Relaxed structures from a DFT study of SiH2(NHtBu)2 adsorbed on bare rutile SnO2(110)

They can include metastable forms and reference structures, such as a clean host or a free molecule. Learned potentials proposed many of the starting structures, and made any amorphous part.

A slab (8 C, 22 H, 2 N, 128 O, 1 Si and 64 Sn atoms), relaxed in r2SCAN+rVV10 with the first 96 atoms held:
225
Lattice="14.4465 0 0 -6.2327 11.8843 0 0 0 37" pbc="T T F"
O 7.221 0 5
O 10.054 1.485 5
O 12.886 2.971 5
O 1.272 4.456 5
O 4.105 5.942 5
O 6.937 7.428 5
O 9.77 8.913 5
O -1.844 10.399 5
Sn 8.637 0.743 6.164
Sn 11.47 2.228 6.164
Sn -0.144 3.714 6.164
Sn 2.689 5.199 6.164
Sn 5.521 6.685 6.164
Sn 8.354 8.17 6.164
Sn -3.26 9.656 6.164
Sn -0.428 11.141 6.164
O 12.449 0.361 6.285
O 4.825 1.125 6.286
O 0.835 1.846 6.285
O 7.658 2.61 6.286
O 3.668 3.332 6.285
O 10.491 4.096 6.286
O 6.5 4.817 6.285
O -1.123 5.581 6.286
O 9.333 6.303 6.285
O 1.709 7.067 6.286
O -2.281 7.788 6.285
O 4.542 8.552 6.286
O 0.552 9.274 6.285
O 7.374 10.038 6.286
O 3.384 10.759 6.285
O -4.24 11.523 6.286
Sn 14.444 0 6.57
Sn 2.83 1.486 6.57
Sn 5.663 2.971 6.57
Sn 8.495 4.457 6.57
Sn 11.328 5.942 6.57
Sn -0.286 7.428 6.57
Sn 2.546 8.913 6.57
Sn 5.379 10.399 6.57
O 7.221 0 7.616
O 10.054 1.485 7.616
O 12.886 2.971 7.616
O 1.272 4.456 7.616
O 4.105 5.942 7.616
O 6.938 7.427 7.616
O 9.77 8.913 7.616
O -1.844 10.398 7.616
O 14.444 0.001 8.556
O 2.83 1.486 8.556
O 5.663 2.971 8.556
O 8.495 4.457 8.556
O 11.328 5.943 8.556
O -0.286 7.428 8.556
O 2.546 8.914 8.556
O 5.379 10.399 8.556
Sn 7.221 0 9.634
Sn 10.053 1.486 9.634
Sn 12.886 2.971 9.634
Sn 1.272 4.457 9.634
Sn 4.105 5.942 9.634
Sn 6.937 7.428 9.634
Sn 9.77 8.914 9.634
Sn -1.844 10.399 9.634
O 5.194 0.421 9.744
O 12.08 1.065 9.745
O 8.027 1.907 9.744
O 0.466 2.55 9.745
O 10.859 3.393 9.744
O 3.299 4.036 9.745
O -0.755 4.878 9.744
O 6.131 5.521 9.745
O 2.078 6.364 9.744
O 8.964 7.007 9.745
O 4.91 7.849 9.744
O -2.65 8.492 9.745
O 7.743 9.335 9.744
O 0.182 9.978 9.745
O -3.871 10.82 9.744
O 3.015 11.463 9.745
Sn 1.414 0.743 9.898
Sn 4.247 2.229 9.898
Sn 7.079 3.714 9.898
Sn 9.912 5.2 9.898
Sn -1.702 6.685 9.898
Sn 1.13 8.171 9.898
Sn 3.963 9.656 9.898
Sn 6.795 11.142 9.898
O 14.444 0 11.166
O 2.83 1.486 11.166
O 5.663 2.971 11.166
O 8.495 4.457 11.166
O 11.328 5.942 11.166
O -0.286 7.428 11.166
O 2.546 8.913 11.166
O 5.379 10.399 11.166
O 7.216 0.012 11.725
O 10.063 1.52 11.741
O 1.244 4.455 11.74
O 4.105 5.939 11.724
O 6.945 7.409 11.728
O 9.778 8.896 11.727
O -1.839 10.395 11.728
O 12.873 2.997 11.76
Sn 8.642 0.744 12.978
Sn 11.486 2.241 13.045
Sn 2.68 5.196 12.981
Sn 5.513 6.684 12.992
Sn 8.35 8.172 12.989
Sn -3.258 9.662 12.989
Sn -0.425 11.144 12.997
O 3.629 3.389 13.149
Sn -0.16 3.708 13.052
O 0.533 9.344 13.146
Sn 14.44 -0.001 13.245
O 12.418 0.425 13.165
O 4.848 1.059 13.158
Sn 2.822 1.487 13.249
O 0.796 1.904 13.171
O 7.684 2.553 13.178
Sn 5.647 2.962 13.235
O 10.51 4.054 13.244
Sn 8.476 4.452 13.217
O 6.461 4.87 13.17
O -1.094 5.534 13.201
Sn -3.109 5.952 13.216
O 9.304 6.353 13.216
O 1.748 7.011 13.155
Sn -0.269 7.442 13.221
O -2.307 7.849 13.172
O 4.579 8.495 13.165
O 7.403 9.975 13.159
Sn 5.378 10.404 13.248
O 3.354 10.823 13.156
O -4.21 11.463 13.161
Sn 2.554 8.917 13.258
O 7.225 0.015 14.346
O 10.045 1.484 14.346
O 4.104 5.93 14.343
O 6.944 7.41 14.341
O 9.775 8.903 14.337
O -1.834 10.38 14.349
O 1.282 4.461 14.353
O 12.87 2.984 14.454
O -0.235 7.497 15.247
O 2.82 1.493 15.283
O 5.616 2.941 15.269
O 8.41 4.445 15.291
O -3.08 5.994 15.292
O 2.562 8.92 15.296
O 5.373 10.419 15.283
O 8.205 11.867 15.273
Sn 7.215 0.008 16.332
Sn 10.059 1.454 16.315
Sn 1.284 4.449 16.332
Sn 4.097 5.94 16.328
Sn 6.931 7.418 16.32
Sn -4.685 8.942 16.315
Sn -1.827 10.385 16.335
Sn -1.573 3.009 16.517
Sn 9.893 5.204 16.463
O 5.22 0.365 16.634
O 0.432 2.618 16.648
O 10.808 3.37 16.613
O -0.715 4.88 16.601
O 2.101 6.305 16.636
Sn -1.598 6.753 16.584
O 8.973 7.031 16.618
O 4.944 7.778 16.626
O 7.773 9.245 16.639
O 0.165 10.035 16.649
O -3.815 10.76 16.607
O 2.972 11.521 16.646
Sn 1.412 0.736 16.691
O 12.032 1.148 16.722
O 8.068 1.881 16.665
Sn 6.981 3.658 16.651
O 3.275 4.088 16.651
O 6.117 5.554 16.654
O -2.695 8.511 16.674
Sn 3.976 9.656 16.744
Sn 6.791 11.134 16.709
Sn 4.21 2.205 16.758
Sn 1.176 8.192 16.757
O 2.789 1.477 17.922
O 5.659 2.953 17.923
O 8.499 4.545 17.864
O 11.364 5.808 17.876
O -0.291 7.43 17.895
O 2.579 8.912 17.942
O 5.394 10.403 17.912
O 8.251 11.811 17.868
H 8.86 4.373 18.759
H 11.667 2.75 19.022
H 0.758 2.987 19.008
N 12.428 3.431 19.037
H 9.03 7.024 19.134
H 13.678 1.01 19.276
Si 11.729 5.056 19.288
H 0.314 4.586 19.679
C 0.326 3.507 19.862
H -1.702 5.906 19.924
H -3.905 7.56 19.89
N 10.24 4.823 20.146
C 9.532 7.189 20.089
C 13.342 1.463 20.209
C -1.074 2.98 20.164
H 7.56 5.311 20.277
H 12.335 1.101 20.44
H 8.995 7.967 20.632
H 0.982 3.319 20.713
H 10.244 3.98 20.71
C 9.553 5.908 20.918
H -0.438 1.109 20.998
C 8.123 5.45 21.201
C -1.533 3.491 21.538
H -1.528 4.577 21.629
H 11.92 3.113 21.792
H 8.12 4.505 21.751
H 7.601 6.192 21.807
H -3.135 6.492 22.055
C 10.289 6.154 22.236
H -0.843 3.102 22.288
H 10.328 5.242 22.836
H 9.779 6.921 22.822

A slab (128 O and 64 Sn atoms), relaxed in r2SCAN+rVV10 with the first 96 atoms held:
192
Lattice="14.4465 0 0 -6.2327 11.8843 0 0 0 30" pbc="T T F"
O 7.221 0 5
O 10.054 1.485 5
O 12.886 2.971 5
O 1.272 4.456 5
O 4.105 5.942 5
O 6.937 7.428 5
O 9.77 8.913 5
O -1.844 10.399 5
Sn 8.637 0.743 6.164
Sn 11.47 2.228 6.164
Sn -0.144 3.714 6.164
Sn 2.689 5.199 6.164
Sn 5.521 6.685 6.164
Sn 8.354 8.17 6.164
Sn -3.26 9.656 6.164
Sn -0.428 11.141 6.164
O 12.449 0.361 6.285
O 4.825 1.125 6.286
O 0.835 1.846 6.285
O 7.658 2.61 6.286
O 3.668 3.332 6.285
O 10.491 4.096 6.286
O 6.5 4.817 6.285
O -1.123 5.581 6.286
O 9.333 6.303 6.285
O 1.709 7.067 6.286
O -2.281 7.788 6.285
O 4.542 8.552 6.286
O 0.552 9.274 6.285
O 7.374 10.038 6.286
O 3.384 10.759 6.285
O -4.24 11.523 6.286
Sn 14.444 0 6.57
Sn 2.83 1.486 6.57
Sn 5.663 2.971 6.57
Sn 8.495 4.457 6.57
Sn 11.328 5.942 6.57
Sn -0.286 7.428 6.57
Sn 2.546 8.913 6.57
Sn 5.379 10.399 6.57
O 7.221 0 7.616
O 10.054 1.485 7.616
O 12.886 2.971 7.616
O 1.272 4.456 7.616
O 4.105 5.942 7.616
O 6.938 7.427 7.616
O 9.77 8.913 7.616
O -1.844 10.398 7.616
O 14.444 0.001 8.556
O 2.83 1.486 8.556
O 5.663 2.971 8.556
O 8.495 4.457 8.556
O 11.328 5.943 8.556
O -0.286 7.428 8.556
O 2.546 8.914 8.556
O 5.379 10.399 8.556
Sn 7.221 0 9.634
Sn 10.053 1.486 9.634
Sn 12.886 2.971 9.634
Sn 1.272 4.457 9.634
Sn 4.105 5.942 9.634
Sn 6.937 7.428 9.634
Sn 9.77 8.914 9.634
Sn -1.844 10.399 9.634
O 5.194 0.421 9.744
O 12.08 1.065 9.745
O 8.027 1.907 9.744
O 0.466 2.55 9.745
O 10.859 3.393 9.744
O 3.299 4.036 9.745
O -0.755 4.878 9.744
O 6.131 5.521 9.745
O 2.078 6.364 9.744
O 8.964 7.007 9.745
O 4.91 7.849 9.744
O -2.65 8.492 9.745
O 7.743 9.335 9.744
O 0.182 9.978 9.745
O -3.871 10.82 9.744
O 3.015 11.463 9.745
Sn 1.414 0.743 9.898
Sn 4.247 2.229 9.898
Sn 7.079 3.714 9.898
Sn 9.912 5.2 9.898
Sn -1.702 6.685 9.898
Sn 1.13 8.171 9.898
Sn 3.963 9.656 9.898
Sn 6.795 11.142 9.898
O 14.444 0 11.166
O 2.83 1.486 11.166
O 5.663 2.971 11.166
O 8.495 4.457 11.166
O 11.328 5.942 11.166
O -0.286 7.428 11.166
O 2.546 8.913 11.166
O 5.379 10.399 11.166
O 7.221 0 11.719
O 10.053 1.486 11.719
O 12.886 2.971 11.719
O 1.272 4.457 11.718
O 4.105 5.942 11.719
O 6.937 7.428 11.719
O 9.77 8.914 11.719
O -1.844 10.399 11.719
Sn 8.637 0.743 12.986
Sn 11.47 2.229 12.986
Sn -0.144 3.714 12.986
Sn 2.688 5.2 12.986
Sn 5.521 6.685 12.987
Sn 8.353 8.171 12.986
Sn -3.261 9.656 12.987
Sn -0.428 11.142 12.987
O 12.417 0.422 13.141
O 4.857 1.065 13.14
O 0.803 1.907 13.141
O 7.689 2.55 13.14
O 3.636 3.393 13.14
O 10.522 4.035 13.14
O 6.468 4.878 13.14
O -1.092 5.521 13.14
O 9.301 6.364 13.14
O 1.741 7.007 13.14
O -2.313 7.849 13.14
O 4.573 8.492 13.14
O 0.519 9.335 13.14
O 7.406 9.977 13.139
O 3.352 10.821 13.14
O -4.208 11.463 13.139
Sn 14.444 0 13.25
Sn 2.83 1.486 13.25
Sn 8.495 4.457 13.25
Sn 11.328 5.942 13.25
Sn -0.286 7.428 13.25
Sn 2.546 8.914 13.25
Sn 5.379 10.399 13.25
Sn 5.663 2.971 13.25
O 7.221 0.001 14.329
O 10.053 1.486 14.329
O 12.886 2.972 14.329
O 1.272 4.457 14.329
O 4.104 5.943 14.329
O 6.937 7.428 14.329
O 9.77 8.914 14.329
O -1.845 10.399 14.329
O 14.445 -0.001 15.268
O 2.83 1.486 15.267
O 5.663 2.971 15.268
O 8.495 4.457 15.267
O 11.328 5.942 15.267
O -0.286 7.428 15.268
O 2.547 8.913 15.267
O 5.379 10.399 15.268
Sn 7.221 0.001 16.313
Sn 10.054 1.485 16.313
Sn 12.886 2.971 16.313
Sn 1.272 4.456 16.313
Sn 4.104 5.943 16.313
Sn 6.937 7.428 16.313
Sn 9.77 8.913 16.314
Sn -1.844 10.398 16.313
O 5.226 0.361 16.599
O 12.049 1.125 16.599
O 8.059 1.847 16.599
O 0.435 2.61 16.598
O 10.891 3.332 16.598
O 3.267 4.096 16.599
O -0.723 4.817 16.599
O 6.099 5.581 16.599
O 2.109 6.303 16.599
O 8.932 7.067 16.599
O 4.942 7.789 16.599
O -2.682 8.552 16.599
O 7.775 9.274 16.6
O 0.151 10.038 16.599
O -3.839 10.76 16.599
O 2.983 11.524 16.599
Sn 1.414 0.743 16.718
Sn 4.247 2.228 16.719
Sn 7.079 3.714 16.719
Sn 9.912 5.199 16.718
Sn -1.702 6.685 16.719
Sn 1.13 8.171 16.718
Sn 3.963 9.656 16.719
Sn 6.795 11.141 16.719
O 14.444 0 17.883
O 2.83 1.486 17.883
O 5.663 2.971 17.883
O 8.495 4.457 17.883
O 11.328 5.943 17.883
O -0.286 7.428 17.883
O 2.547 8.913 17.883
O 5.379 10.399 17.883

The free adsorbate (8 C, 22 H, 2 N and 1 Si atoms), relaxed in r2SCAN+rVV10:
33
pbc="F F F"
Si -0.82 0.44 -1.04
H -1.538 0.468 -2.347
H -1.653 1.184 -0.053
C -1.495 -1.245 1.913
C -1.486 -1.878 0.518
C -2.911 -1.903 -0.046
C -0.953 -3.304 0.615
N -0.585 -1.117 -0.364
H -2.155 -1.798 2.585
H -0.488 -1.245 2.332
H -1.846 -0.213 1.868
H -2.918 -2.35 -1.042
H -3.58 -2.479 0.599
H -3.313 -0.89 -0.125
H -1.577 -3.905 1.28
H 0.066 -3.306 1.009
H -0.948 -3.782 -0.368
H 0.086 -1.703 -0.84
C 1.346 3.274 -0.359
C 1.675 1.787 -0.539
C 1.657 1.095 0.821
C 3.059 1.64 -1.171
N 0.689 1.156 -1.428
H 1.347 3.785 -1.325
H 0.357 3.392 0.086
H 2.077 3.767 0.286
H 0.678 1.183 1.297
H 1.888 0.034 0.721
H 2.393 1.557 1.48
H 3.084 2.113 -2.157
H 3.31 0.585 -1.294
H 3.824 2.114 -0.553
H 0.733 1.544 -2.36
